Relaxed structures: CsRbLiAlH6

In CsRbLiAlH6, every Al atom was replaced by Ga or In. Each began in the structure of CsRbLiAlH6, and the atoms and the lattice relaxed within its symmetry.

CsRbLiAlH6 (P3m1), relaxed in r2SCAN+SOC (our DFT code):
{"group": "P3m1", "cell": {"a": 6.039, "c": 4.907}, "sites": [["Al", "1a", 0, 0, 0.5042], ["Cs", "1b", "1/3", "2/3", 0.237], ["H", "3d", 0.134, 0.2681, 0.7216], ["H", "3d", 0.268, 0.134, 0.2859], ["Li", "1a", 0, 0, 0.0034], ["Rb", "1c", "2/3", "1/3", 0.7329]]}

CsRbLiAlH6 (P3m1), relaxed in mBEEF (VASP):
{"group": "P3m1", "cell": {"a": 6.189, "c": 4.944}, "sites": [["Al", "1a", 0, 0, 0.5051], ["Cs", "1b", "1/3", "2/3", 0.2369], ["H", "3d", 0.1307, 0.2615, 0.7211], ["H", "3d", 0.2615, 0.1307, 0.2866], ["Li", "1a", 0, 0, 0.0058], ["Rb", "1c", "2/3", "1/3", 0.729]]}

CsRbLiGaH6 (P3m1), relaxed in PBEsol (our DFT code):
{"group": "P3m1", "cell": {"a": 5.932, "c": 4.834}, "sites": [["Cs", "1b", "1/3", "2/3", 0.2448], ["Ga", "1a", 0, 0, 0.5041], ["H", "3d", 0.1388, 0.2776, 0.7232], ["H", "3d", 0.2772, 0.1386, 0.2818], ["Li", "1a", 0, 0, 0.0034], ["Rb", "1c", "2/3", "1/3", 0.7328]]}

CsRbLiGaH6 (P3m1), relaxed in r2SCAN+SOC (our DFT code):
{"group": "P3m1", "cell": {"a": 6.034, "c": 4.874}, "sites": [["Cs", "1b", "1/3", "2/3", 0.2431], ["Ga", "1a", 0, 0, 0.5043], ["H", "3d", 0.1358, 0.2716, 0.7215], ["H", "3d", 0.2715, 0.1358, 0.2843], ["Li", "1a", 0, 0, 0.0036], ["Rb", "1c", "2/3", "1/3", 0.7314]]}

CsRbLiGaH6 (P3m1), relaxed in mBEEF (VASP):
{"group": "P3m1", "cell": {"a": 6.201, "c": 4.911}, "sites": [["Cs", "1b", "1/3", "2/3", 0.24], ["Ga", "1a", 0, 0, 0.5085], ["H", "3d", 0.133, 0.266, 0.7229], ["H", "3d", 0.2654, 0.1327, 0.2832], ["Li", "1a", 0, 0, 0.0084], ["Rb", "1c", "2/3", "1/3", 0.725]]}

CsRbLiInH6 (P3m1), relaxed in PBEsol (our DFT code):
{"group": "P3m1", "cell": {"a": 6.094, "c": 5.081}, "sites": [["Cs", "1b", "1/3", "2/3", 0.2348], ["H", "3d", 0.146, 0.2919, 0.7394], ["H", "3d", 0.2914, 0.1457, 0.2634], ["In", "1a", 0, 0, 0.503], ["Li", "1a", 0, 0, 0.0026], ["Rb", "1c", "2/3", "1/3", 0.7511]]}

CsRbLiInH6 (P3m1), relaxed in r2SCAN+SOC (our DFT code):
{"group": "P3m1", "cell": {"a": 6.206, "c": 5.133}, "sites": [["Cs", "1b", "1/3", "2/3", 0.2338], ["H", "3d", 0.1431, 0.2862, 0.7376], ["H", "3d", 0.2862, 0.1431, 0.2664], ["In", "1a", 0, 0, 0.5031], ["Li", "1a", 0, 0, 0.0027], ["Rb", "1c", "2/3", "1/3", 0.7485]]}
